Relaxed structures from a DFT study of Mn on Rh's site at the coherent twin boundary on (111) in Rh (Fm-3m)

They can include metastable forms and reference structures, such as a clean host or a free molecule. Learned potentials proposed many of the starting structures, and made any amorphous part.

A guest at one site (MnRh191, net moment 2.2 μB), relaxed in r2SCAN:
192
Lattice="8.0634 -4.6554 0 0 9.3109 0 0 0 35.1183" pbc="T T T"
Rh 6.72 -2.325 -0.001
Rh 0.004 0.003 0.003
Rh 2.688 0.002 -0.002
Rh 5.371 0.003 0.003
Rh 8.061 -0.001 -0.001
Rh 1.345 2.327 -0.002
Rh 4.03 2.327 -0.002
Rh 6.719 2.331 -0.001
Rh 2.688 4.65 0.003
Rh 5.378 4.654 -0.001
Rh 1.346 6.982 -0.001
Rh 4.029 6.982 -0.001
Rh 5.376 -3.104 2.193
Rh 1.348 -0.769 2.193
Rh 4.028 -0.769 2.193
Rh 6.72 -0.776 2.193
Rh 0.008 1.552 2.193
Mn 2.688 1.552 2.192
Rh 5.367 1.552 2.193
Rh 1.348 3.872 2.193
Rh 4.027 3.872 2.193
Rh 6.72 3.88 2.193
Rh 0 6.207 2.193
Rh 2.688 6.207 2.193
Rh 5.378 -1.55 4.389
Rh 2.688 -1.547 4.385
Rh 1.345 0.776 4.389
Rh 4.031 0.776 4.389
Rh 6.719 0.773 4.389
Rh 0.004 3.101 4.385
Rh 2.688 3.103 4.389
Rh 5.371 3.101 4.385
Rh 8.061 3.105 4.389
Rh 1.346 5.432 4.389
Rh 4.029 5.432 4.389
Rh 6.72 5.429 4.389
Rh 4.033 -2.324 6.576
Rh 6.722 -2.33 6.576
Rh 2.688 0.002 6.576
Rh 5.381 -0.003 6.585
Rh 1.346 2.327 6.576
Rh 4.03 2.327 6.576
Rh 6.717 2.325 6.576
Rh 0.004 4.654 6.576
Rh 2.688 4.661 6.585
Rh 5.372 4.654 6.576
Rh 8.058 4.652 6.585
Rh 1.343 6.987 6.576
Rh 5.376 -3.104 8.778
Rh 1.344 -0.776 8.78
Rh 4.031 -0.776 8.78
Rh 6.717 -0.775 8.774
Rh 0 1.552 8.78
Rh 2.688 1.552 8.775
Rh 5.376 1.552 8.78
Rh 1.343 3.879 8.78
Rh 4.032 3.879 8.78
Rh 6.722 3.881 8.774
Rh 0 6.207 8.778
Rh 2.688 6.205 8.774
Rh 6.719 -2.327 10.977
Rh 0 0 10.978
Rh 2.688 0 10.978
Rh 5.375 0 10.978
Rh 8.062 0 10.977
Rh 1.344 2.328 10.978
Rh 4.032 2.328 10.978
Rh 6.72 2.329 10.977
Rh 2.688 4.655 10.978
Rh 5.377 4.655 10.977
Rh 1.345 6.982 10.977
Rh 4.031 6.982 10.977
Rh 6.719 -3.88 13.165
Rh 2.688 -1.552 13.165
Rh 5.376 -1.552 13.165
Rh 1.344 0.776 13.166
Rh 4.032 0.776 13.166
Rh 6.72 0.776 13.165
Rh 0 3.104 13.165
Rh 2.688 3.104 13.166
Rh 5.376 3.104 13.165
Rh 1.344 5.431 13.165
Rh 4.032 5.431 13.165
Rh 0 7.759 13.165
Rh 5.376 -3.104 15.362
Rh 1.344 -0.776 15.362
Rh 4.032 -0.776 15.362
Rh 6.719 -0.776 15.361
Rh 0 1.552 15.362
Rh 2.688 1.552 15.362
Rh 5.376 1.552 15.362
Rh 1.344 3.879 15.362
Rh 4.032 3.879 15.362
Rh 6.72 3.88 15.361
Rh 0 6.207 15.362
Rh 2.688 6.207 15.361
Rh 4.032 -2.328 17.557
Rh 6.72 -2.328 17.557
Rh 0 0 17.557
Rh 2.688 0 17.557
Rh 5.376 0 17.557
Rh 1.344 2.328 17.557
Rh 4.032 2.328 17.557
Rh 6.719 2.328 17.557
Rh 0 4.655 17.557
Rh 2.688 4.656 17.557
Rh 5.376 4.655 17.557
Rh 1.344 6.983 17.557
Rh 6.72 -3.88 19.752
Rh 2.688 -1.552 19.752
Rh 5.376 -1.552 19.752
Rh 1.344 0.776 19.752
Rh 4.032 0.776 19.752
Rh 6.719 0.776 19.752
Rh 0 3.104 19.752
Rh 2.688 3.104 19.752
Rh 5.376 3.104 19.752
Rh 1.344 5.431 19.752
Rh 4.032 5.431 19.752
Rh 0 7.759 19.752
Rh 5.376 -3.104 21.949
Rh 1.344 -0.776 21.949
Rh 4.032 -0.776 21.949
Rh 6.719 -0.776 21.949
Rh 0 1.552 21.949
Rh 2.688 1.552 21.948
Rh 5.376 1.552 21.949
Rh 1.344 3.879 21.949
Rh 4.032 3.879 21.949
Rh 6.72 3.88 21.949
Rh 0 6.207 21.949
Rh 2.688 6.207 21.949
Rh 4.032 -2.328 24.136
Rh 6.72 -2.328 24.136
Rh 0 0 24.136
Rh 2.688 0 24.136
Rh 5.376 0 24.136
Rh 1.344 2.328 24.136
Rh 4.032 2.328 24.136
Rh 6.72 2.328 24.136
Rh 0 4.655 24.136
Rh 2.688 4.655 24.136
Rh 5.376 4.655 24.136
Rh 1.344 6.983 24.136
Rh 6.72 -3.879 26.337
Rh 2.688 -1.551 26.337
Rh 5.376 -1.552 26.337
Rh 1.344 0.776 26.335
Rh 4.031 0.776 26.335
Rh 6.72 0.776 26.337
Rh 0 3.103 26.337
Rh 2.688 3.103 26.335
Rh 5.375 3.103 26.337
Rh 1.344 5.431 26.337
Rh 4.032 5.431 26.337
Rh 0 7.759 26.337
Rh 4.032 -2.328 28.536
Rh 6.719 -2.327 28.536
Rh 2.688 0.001 28.537
Rh 5.377 -0.001 28.537
Rh 1.344 2.327 28.537
Rh 4.031 2.327 28.537
Rh 6.72 2.328 28.536
Rh 0 4.655 28.536
Rh 2.688 4.657 28.537
Rh 5.376 4.655 28.536
Rh 8.062 4.655 28.537
Rh 1.344 6.983 28.536
Rh 5.376 -3.104 30.723
Rh 1.343 -0.776 30.722
Rh 4.032 -0.776 30.722
Rh 6.721 -0.777 30.727
Rh 0 1.551 30.722
Rh 2.688 1.552 30.726
Rh 5.376 1.551 30.722
Rh 1.344 3.88 30.722
Rh 4.031 3.88 30.722
Rh 6.718 3.879 30.727
Rh 0 6.207 30.723
Rh 2.688 6.209 30.727
Rh 6.722 -3.877 32.922
Rh 5.372 -1.551 32.922
Rh 8.059 -1.549 32.912
Rh 1.345 0.777 32.921
Rh 4.03 0.777 32.921
Rh 6.717 0.779 32.922
Rh 2.688 3.102 32.921
Rh 5.38 3.106 32.912
Rh 1.343 5.428 32.922
Rh 4.033 5.428 32.922
Rh 0.004 7.76 32.922
Rh 2.688 7.754 32.912

A guest at one site (MnRh191, net moment 2.2 μB), relaxed in r2SCAN:
192
Lattice="8.0634 -4.6554 0 0 9.3109 0 0 0 35.1183" pbc="T T T"
Rh 4.032 -2.328 -0.003
Rh 6.72 -2.328 -0.003
Rh 2.688 0.001 -0.002
Rh 5.377 -0.001 -0.001
Rh 1.344 2.327 -0.002
Rh 4.031 2.327 -0.002
Rh 6.72 2.328 -0.003
Rh 0 4.655 -0.003
Rh 2.688 4.657 -0.001
Rh 5.376 4.655 -0.003
Rh 8.062 4.655 -0.001
Rh 1.344 6.983 -0.003
Rh 5.376 -3.104 2.192
Rh 1.344 -0.775 2.191
Rh 4.032 -0.775 2.191
Rh 6.721 -0.777 2.196
Rh 0.001 1.551 2.191
Rh 2.688 1.552 2.197
Rh 5.375 1.551 2.191
Rh 1.345 3.879 2.191
Rh 4.031 3.879 2.191
Rh 6.718 3.879 2.196
Rh 0 6.207 2.192
Rh 2.688 6.209 2.196
Rh 6.722 -3.877 4.391
Rh 5.372 -1.551 4.391
Rh 8.057 -1.548 4.379
Rh 1.345 0.776 4.393
Rh 4.031 0.776 4.393
Rh 6.717 0.779 4.391
Rh 2.688 3.103 4.393
Rh 5.382 3.107 4.379
Rh 1.343 5.428 4.391
Rh 4.033 5.428 4.391
Rh 0.003 7.76 4.391
Rh 2.688 7.752 4.379
Rh 6.721 -2.326 6.579
Rh 0.005 0.003 6.581
Rh 2.688 0.002 6.582
Rh 5.371 0.003 6.581
Rh 8.063 -0.002 6.579
Rh 1.346 2.327 6.582
Rh 4.03 2.327 6.582
Rh 6.718 2.33 6.579
Rh 2.688 4.65 6.581
Rh 5.376 4.653 6.579
Rh 1.346 6.984 6.579
Rh 4.029 6.984 6.579
Rh 5.376 -3.104 8.777
Rh 1.343 -0.77 8.777
Rh 4.033 -0.77 8.777
Rh 6.719 -0.776 8.777
Rh 0.004 1.548 8.777
Rh 5.372 1.548 8.777
Mn 2.688 1.552 8.777
Rh 1.349 3.878 8.777
Rh 4.026 3.878 8.777
Rh 6.72 3.88 8.777
Rh 0 6.207 8.777
Rh 2.688 6.207 8.777
Rh 6.721 -2.326 10.976
Rh 0.005 0.003 10.974
Rh 2.688 0.002 10.973
Rh 5.371 0.003 10.974
Rh 8.063 -0.002 10.976
Rh 1.346 2.327 10.973
Rh 4.03 2.327 10.973
Rh 6.718 2.33 10.976
Rh 2.688 4.65 10.974
Rh 5.376 4.653 10.976
Rh 1.346 6.984 10.976
Rh 4.029 6.984 10.976
Rh 6.722 -3.877 13.163
Rh 5.372 -1.551 13.163
Rh 8.057 -1.548 13.175
Rh 1.345 0.776 13.162
Rh 4.031 0.776 13.162
Rh 6.717 0.779 13.163
Rh 2.688 3.103 13.162
Rh 5.382 3.107 13.175
Rh 1.343 5.428 13.163
Rh 4.033 5.428 13.163
Rh 0.003 7.76 13.163
Rh 2.688 7.752 13.175
Rh 5.376 -3.104 15.362
Rh 1.344 -0.775 15.363
Rh 4.032 -0.775 15.363
Rh 6.721 -0.777 15.358
Rh 0.001 1.551 15.363
Rh 2.688 1.552 15.357
Rh 5.375 1.551 15.363
Rh 1.345 3.879 15.363
Rh 4.031 3.879 15.363
Rh 6.718 3.879 15.358
Rh 0 6.207 15.362
Rh 2.688 6.209 15.358
Rh 4.032 -2.328 17.557
Rh 6.72 -2.328 17.557
Rh 2.688 0.001 17.557
Rh 5.377 -0.001 17.555
Rh 1.344 2.327 17.557
Rh 4.031 2.327 17.557
Rh 6.72 2.328 17.557
Rh 0 4.655 17.557
Rh 2.688 4.657 17.555
Rh 5.376 4.655 17.557
Rh 8.062 4.655 17.555
Rh 1.344 6.983 17.557
Rh 6.719 -3.88 19.752
Rh 2.688 -1.552 19.752
Rh 5.376 -1.552 19.752
Rh 1.345 0.776 19.753
Rh 4.031 0.776 19.753
Rh 6.72 0.776 19.752
Rh 0 3.104 19.752
Rh 2.688 3.103 19.753
Rh 5.376 3.104 19.752
Rh 1.344 5.431 19.752
Rh 4.032 5.431 19.752
Rh 0 7.759 19.752
Rh 5.376 -3.104 21.949
Rh 1.344 -0.776 21.949
Rh 4.032 -0.776 21.949
Rh 6.719 -0.776 21.948
Rh 0 1.552 21.949
Rh 2.688 1.552 21.95
Rh 5.376 1.552 21.949
Rh 1.344 3.88 21.949
Rh 4.032 3.88 21.949
Rh 6.72 3.88 21.948
Rh 0 6.207 21.949
Rh 2.688 6.207 21.948
Rh 4.032 -2.328 24.136
Rh 6.72 -2.328 24.136
Rh 0 0 24.136
Rh 2.688 0 24.136
Rh 5.376 0 24.136
Rh 1.344 2.328 24.136
Rh 4.032 2.328 24.136
Rh 6.72 2.328 24.136
Rh 0 4.655 24.136
Rh 2.688 4.656 24.136
Rh 5.376 4.655 24.136
Rh 1.344 6.983 24.136
Rh 6.719 -3.879 26.336
Rh 2.688 -1.552 26.336
Rh 5.375 -1.552 26.336
Rh 1.344 0.776 26.336
Rh 4.032 0.776 26.336
Rh 6.72 0.776 26.336
Rh 0 3.104 26.336
Rh 2.688 3.103 26.336
Rh 5.376 3.104 26.336
Rh 1.344 5.431 26.336
Rh 4.032 5.431 26.336
Rh 0 7.759 26.336
Rh 4.032 -2.328 28.537
Rh 6.72 -2.328 28.537
Rh 0 0 28.536
Rh 2.688 0 28.537
Rh 5.376 0 28.536
Rh 1.344 2.328 28.537
Rh 4.032 2.328 28.537
Rh 6.72 2.328 28.537
Rh 0 4.655 28.537
Rh 2.688 4.656 28.536
Rh 5.376 4.655 28.537
Rh 1.344 6.983 28.537
Rh 5.376 -3.104 30.724
Rh 1.344 -0.776 30.724
Rh 4.032 -0.776 30.724
Rh 6.719 -0.776 30.725
Rh 0 1.552 30.724
Rh 2.688 1.552 30.723
Rh 5.376 1.552 30.724
Rh 1.344 3.88 30.724
Rh 4.032 3.88 30.724
Rh 6.72 3.88 30.725
Rh 0 6.207 30.724
Rh 2.688 6.207 30.725
Rh 6.719 -3.88 32.921
Rh 2.688 -1.552 32.921
Rh 5.376 -1.552 32.921
Rh 1.345 0.776 32.92
Rh 4.031 0.776 32.92
Rh 6.72 0.776 32.921
Rh 0 3.104 32.921
Rh 2.688 3.103 32.92
Rh 5.376 3.104 32.921
Rh 1.344 5.431 32.921
Rh 4.032 5.431 32.921
Rh 0 7.759 32.921

A guest at one site (MnRh191, net moment 2.3 μB), relaxed in r2SCAN:
192
Lattice="8.0634 -4.6554 0 0 9.3109 0 0 0 35.1183" pbc="T T T"
Rh 4.033 -2.329 0.002
Rh 0 0 0
Rh 5.376 0 -0.003
Rh 4.03 2.327 0.002
Rh 0 4.657 0.002
Rh 2.688 4.655 -0.003
Rh 5.371 -3.101 2.185
Rh 1.342 -0.775 2.194
Rh 4.029 -0.773 2.195
Rh 6.719 -0.78 2.195
Rh 0 1.55 2.194
Rh 2.692 1.554 2.185
Rh 5.379 1.553 2.195
Rh 1.345 3.876 2.195
Rh 4.034 3.882 2.195
Rh 6.721 3.88 2.194
Rh 0 6.202 2.185
Rh 2.684 6.208 2.195
Rh 6.72 -3.88 4.389
Rh 5.373 -1.553 4.392
Rh 2.683 -1.549 4.395
Rh 1.343 0.775 4.389
Rh 4.032 0.778 4.392
Rh 6.722 0.775 4.392
Rh 0 3.099 4.395
Rh 2.69 3.102 4.392
Rh 5.38 3.106 4.395
Rh 1.342 5.43 4.392
Rh 4.032 5.434 4.392
Rh 0 7.76 4.389
Rh 4.032 -2.328 6.579
Rh 6.724 -2.336 6.578
Mn 0 0 6.587
Rh 2.678 0 6.578
Rh 5.376 0 6.578
Rh 1.339 2.319 6.578
Rh 4.032 2.328 6.579
Rh 6.725 2.336 6.578
Rh 0 4.655 6.579
Rh 2.688 4.655 6.578
Rh 5.386 4.656 6.578
Rh 1.339 6.992 6.578
Rh 5.378 -3.105 8.774
Rh 1.345 -0.777 8.776
Rh 4.031 -0.777 8.777
Rh 6.721 -0.776 8.777
Rh 0 1.554 8.776
Rh 2.686 1.551 8.774
Rh 5.375 1.553 8.777
Rh 1.343 3.88 8.777
Rh 4.032 3.878 8.777
Rh 6.718 3.879 8.776
Rh 0 6.21 8.774
Rh 2.689 6.208 8.777
Rh 4.032 -2.328 10.978
Rh 6.718 -2.328 10.978
Rh 0 0 10.965
Rh 2.689 0.002 10.978
Rh 5.376 0 10.977
Rh 1.346 2.328 10.978
Rh 4.032 2.328 10.978
Rh 6.721 2.326 10.978
Rh 0 4.655 10.978
Rh 2.688 4.655 10.977
Rh 5.375 4.657 10.978
Rh 1.343 6.982 10.978
Rh 6.72 -3.88 13.164
Rh 2.687 -1.552 13.166
Rh 5.376 -1.552 13.164
Rh 1.343 0.775 13.164
Rh 4.032 0.776 13.164
Rh 6.72 0.776 13.164
Rh 0 3.103 13.166
Rh 2.688 3.104 13.164
Rh 5.376 3.104 13.166
Rh 1.344 5.431 13.164
Rh 4.032 5.431 13.164
Rh 0 7.76 13.164
Rh 5.376 -3.104 15.361
Rh 1.344 -0.776 15.361
Rh 4.032 -0.776 15.361
Rh 6.72 -0.776 15.361
Rh 0 1.552 15.361
Rh 2.688 1.552 15.361
Rh 5.375 1.552 15.361
Rh 1.344 3.88 15.361
Rh 4.032 3.879 15.361
Rh 6.72 3.88 15.361
Rh 0 6.207 15.361
Rh 2.688 6.207 15.361
Rh 4.032 -2.328 17.556
Rh 6.72 -2.328 17.557
Rh 0 0 17.557
Rh 2.688 0 17.557
Rh 5.376 0 17.556
Rh 1.344 2.328 17.557
Rh 4.031 2.328 17.556
Rh 6.72 2.328 17.557
Rh 0 4.656 17.556
Rh 2.688 4.655 17.556
Rh 5.376 4.655 17.557
Rh 1.344 6.983 17.557
Rh 6.72 -3.88 19.752
Rh 2.688 -1.552 19.752
Rh 5.376 -1.552 19.752
Rh 1.344 0.776 19.752
Rh 4.032 0.776 19.752
Rh 6.719 0.776 19.752
Rh 0 3.104 19.752
Rh 2.688 3.104 19.752
Rh 5.376 3.104 19.752
Rh 1.344 5.431 19.752
Rh 4.032 5.431 19.752
Rh 0 7.759 19.752
Rh 5.376 -3.104 21.949
Rh 1.344 -0.776 21.949
Rh 4.032 -0.776 21.948
Rh 6.72 -0.776 21.948
Rh 0 1.552 21.949
Rh 2.688 1.552 21.949
Rh 5.376 1.552 21.948
Rh 1.344 3.88 21.948
Rh 4.032 3.879 21.948
Rh 6.719 3.879 21.949
Rh 0 6.207 21.949
Rh 2.688 6.207 21.948
Rh 4.032 -2.328 24.136
Rh 6.719 -2.328 24.136
Rh 0 0 24.136
Rh 2.688 0 24.136
Rh 5.376 0 24.136
Rh 1.344 2.328 24.136
Rh 4.032 2.328 24.136
Rh 6.72 2.328 24.136
Rh 0 4.655 24.136
Rh 2.688 4.655 24.136
Rh 5.376 4.655 24.136
Rh 1.344 6.983 24.136
Rh 6.72 -3.88 26.336
Rh 2.688 -1.552 26.336
Rh 5.376 -1.552 26.336
Rh 1.344 0.776 26.336
Rh 4.032 0.776 26.336
Rh 6.719 0.776 26.336
Rh 0 3.104 26.336
Rh 2.688 3.104 26.336
Rh 5.376 3.104 26.336
Rh 1.344 5.431 26.336
Rh 4.032 5.431 26.336
Rh 0 7.759 26.336
Rh 4.031 -2.328 28.538
Rh 6.719 -2.327 28.536
Rh 0 0 28.537
Rh 2.688 0 28.536
Rh 5.376 0 28.537
Rh 1.344 2.328 28.536
Rh 4.032 2.328 28.538
Rh 6.719 2.327 28.536
Rh 0 4.655 28.538
Rh 2.688 4.655 28.537
Rh 5.375 4.656 28.536
Rh 1.344 6.983 28.536
Rh 5.376 -3.104 30.724
Rh 1.343 -0.776 30.723
Rh 4.032 -0.776 30.725
Rh 6.72 -0.776 30.725
Rh 0 1.551 30.723
Rh 2.688 1.552 30.724
Rh 5.376 1.552 30.725
Rh 1.344 3.879 30.725
Rh 4.032 3.88 30.725
Rh 6.72 3.88 30.723
Rh 0 6.208 30.724
Rh 2.688 6.207 30.725
Rh 6.72 -3.88 32.921
Rh 2.688 -1.552 32.922
Rh 5.375 -1.552 32.921
Rh 1.344 0.776 32.921
Rh 4.032 0.776 32.921
Rh 6.72 0.776 32.921
Rh 0 3.104 32.922
Rh 2.688 3.104 32.921
Rh 5.375 3.103 32.922
Rh 1.344 5.431 32.921
Rh 4.032 5.432 32.921
Rh 0 7.759 32.921
Rh 6.72 -2.327 35.114
Rh 2.688 -0.001 35.114
Rh 1.343 2.328 35.114
Rh 6.719 2.328 35.114
Rh 5.375 4.655 35.114
Rh 1.345 6.983 35.114

A guest at one site (MnRh191, net moment 1.8 μB), relaxed in r2SCAN:
192
Lattice="8.0634 -4.6554 0 0 9.3109 0 0 0 35.1183" pbc="T T T"
Rh 0.001 0.001 -0.002
Rh 2.687 0.001 -0.002
Rh 5.373 0.003 -0.001
Rh 8.062 -0.004 -0.001
Rh 1.344 2.326 -0.002
Rh 6.723 2.329 -0.001
Rh 2.689 4.652 -0.001
Rh 5.378 4.658 -0.001
Rh 4.028 6.984 -0.001
Rh 5.376 -3.101 2.194
Rh 1.344 -0.775 2.193
Rh 4.027 -0.773 2.198
Rh 6.717 -0.777 2.194
Rh 0.001 1.551 2.193
Rh 2.687 1.551 2.193
Rh 5.376 1.555 2.194
Rh 1.344 3.874 2.198
Rh 4.034 3.878 2.194
Rh 6.724 3.882 2.198
Rh 0.003 6.206 2.194
Rh 2.685 6.206 2.194
Rh 6.728 -3.879 4.39
Rh 5.375 -1.552 4.39
Rh 2.683 -1.544 4.39
Mn 1.344 0.776 4.386
Rh 4.023 0.776 4.39
Rh 6.72 0.776 4.39
Rh 0.004 3.096 4.39
Rh 2.684 3.096 4.39
Rh 5.376 3.104 4.39
Rh 1.344 5.431 4.39
Rh 4.032 5.431 4.39
Rh 0.005 7.766 4.39
Rh 4.034 -2.326 6.576
Rh 6.723 -2.33 6.572
Rh 0.005 0.003 6.576
Rh 2.683 0.003 6.576
Rh 5.375 -0.003 6.576
Rh 1.344 2.322 6.576
Rh 4.028 2.326 6.572
Rh 6.717 2.33 6.576
Rh 0.003 4.656 6.576
Rh 2.685 4.656 6.576
Rh 5.376 4.653 6.576
Rh 1.344 6.987 6.572
Rh 5.377 -3.105 8.775
Rh 1.344 -0.777 8.778
Rh 4.033 -0.777 8.786
Rh 6.722 -0.776 8.775
Rh -0.001 1.552 8.778
Rh 2.688 1.552 8.778
Rh 5.374 1.55 8.775
Rh 1.344 3.881 8.786
Rh 4.03 3.879 8.775
Rh 6.718 3.879 8.786
Rh -0.001 6.209 8.775
Rh 2.689 6.209 8.775
Rh 4.033 -2.328 10.977
Rh 6.719 -2.328 10.978
Rh 0 0 10.978
Rh 2.688 0 10.978
Rh 5.376 -0.001 10.977
Rh 1.344 2.327 10.978
Rh 4.032 2.328 10.978
Rh 6.718 2.328 10.977
Rh 0.001 4.656 10.977
Rh 2.687 4.656 10.977
Rh 5.375 4.655 10.977
Rh 1.344 6.983 10.978
Rh 6.72 -3.879 13.165
Rh 2.688 -1.552 13.165
Rh 5.375 -1.552 13.165
Rh 1.344 0.776 13.165
Rh 4.032 0.776 13.165
Rh 6.72 0.776 13.164
Rh 0 3.103 13.165
Rh 2.688 3.103 13.165
Rh 5.376 3.104 13.165
Rh 1.344 5.431 13.165
Rh 4.032 5.431 13.164
Rh 0 7.759 13.165
Rh 5.376 -3.104 15.362
Rh 1.344 -0.776 15.362
Rh 4.032 -0.776 15.362
Rh 6.72 -0.776 15.362
Rh 0 1.552 15.362
Rh 2.688 1.552 15.362
Rh 5.375 1.552 15.362
Rh 1.344 3.88 15.362
Rh 4.032 3.879 15.362
Rh 6.719 3.879 15.362
Rh 0 6.207 15.362
Rh 2.688 6.207 15.362
Rh 4.032 -2.328 17.557
Rh 6.72 -2.328 17.557
Rh 0 0 17.557
Rh 2.688 0 17.557
Rh 5.376 0 17.557
Rh 1.344 2.328 17.557
Rh 4.032 2.328 17.557
Rh 6.719 2.328 17.557
Rh 0 4.656 17.557
Rh 2.688 4.656 17.557
Rh 5.376 4.655 17.557
Rh 1.344 6.983 17.557
Rh 6.72 -3.88 19.752
Rh 2.688 -1.552 19.752
Rh 5.376 -1.552 19.753
Rh 1.344 0.776 19.753
Rh 4.032 0.776 19.752
Rh 6.72 0.776 19.752
Rh 0 3.104 19.752
Rh 2.688 3.104 19.752
Rh 5.376 3.104 19.753
Rh 1.344 5.431 19.753
Rh 4.032 5.431 19.752
Rh 0 7.759 19.752
Rh 5.376 -3.104 21.949
Rh 1.344 -0.776 21.949
Rh 4.032 -0.776 21.949
Rh 6.72 -0.776 21.949
Rh 0 1.552 21.949
Rh 2.688 1.552 21.949
Rh 5.376 1.552 21.949
Rh 1.344 3.88 21.949
Rh 4.032 3.879 21.949
Rh 6.719 3.879 21.949
Rh 0 6.207 21.949
Rh 2.688 6.207 21.949
Rh 4.032 -2.328 24.136
Rh 6.719 -2.328 24.136
Rh 0 0 24.136
Rh 2.688 0 24.136
Rh 5.376 0 24.136
Rh 1.344 2.328 24.136
Rh 4.032 2.328 24.136
Rh 6.719 2.328 24.136
Rh 0 4.656 24.136
Rh 2.688 4.656 24.136
Rh 5.376 4.655 24.136
Rh 1.344 6.983 24.136
Rh 6.719 -3.879 26.336
Rh 2.688 -1.552 26.336
Rh 5.375 -1.552 26.337
Rh 1.344 0.776 26.336
Rh 4.032 0.776 26.336
Rh 6.72 0.776 26.336
Rh 0 3.104 26.336
Rh 2.688 3.104 26.336
Rh 5.376 3.104 26.337
Rh 1.344 5.431 26.337
Rh 4.032 5.431 26.336
Rh 0 7.759 26.336
Rh 4.032 -2.328 28.537
Rh 6.72 -2.328 28.537
Rh 0 0 28.535
Rh 2.687 0 28.535
Rh 5.376 0 28.537
Rh 1.344 2.327 28.535
Rh 4.032 2.328 28.537
Rh 6.719 2.328 28.537
Rh 0 4.655 28.537
Rh 2.688 4.655 28.537
Rh 5.376 4.655 28.537
Rh 1.344 6.983 28.537
Rh 5.376 -3.103 30.724
Rh 1.344 -0.776 30.724
Rh 4.032 -0.776 30.725
Rh 6.719 -0.776 30.724
Rh 0 1.552 30.724
Rh 2.687 1.552 30.724
Rh 5.376 1.552 30.724
Rh 1.344 3.88 30.725
Rh 4.032 3.879 30.724
Rh 6.719 3.879 30.725
Rh 0 6.207 30.724
Rh 2.688 6.207 30.724
Rh 6.719 -3.88 32.918
Rh 2.688 -1.552 32.918
Rh 5.377 -1.552 32.924
Rh 1.344 0.776 32.923
Rh 4.032 0.775 32.918
Rh 6.72 0.776 32.92
Rh 0 3.104 32.918
Rh 2.687 3.104 32.918
Rh 5.375 3.103 32.924
Rh 1.344 5.433 32.924
Rh 4.032 5.431 32.92
Rh -0.001 7.759 32.918
Rh 6.715 -2.325 35.108
Rh 4.036 2.33 35.108
Rh 1.344 6.978 35.108
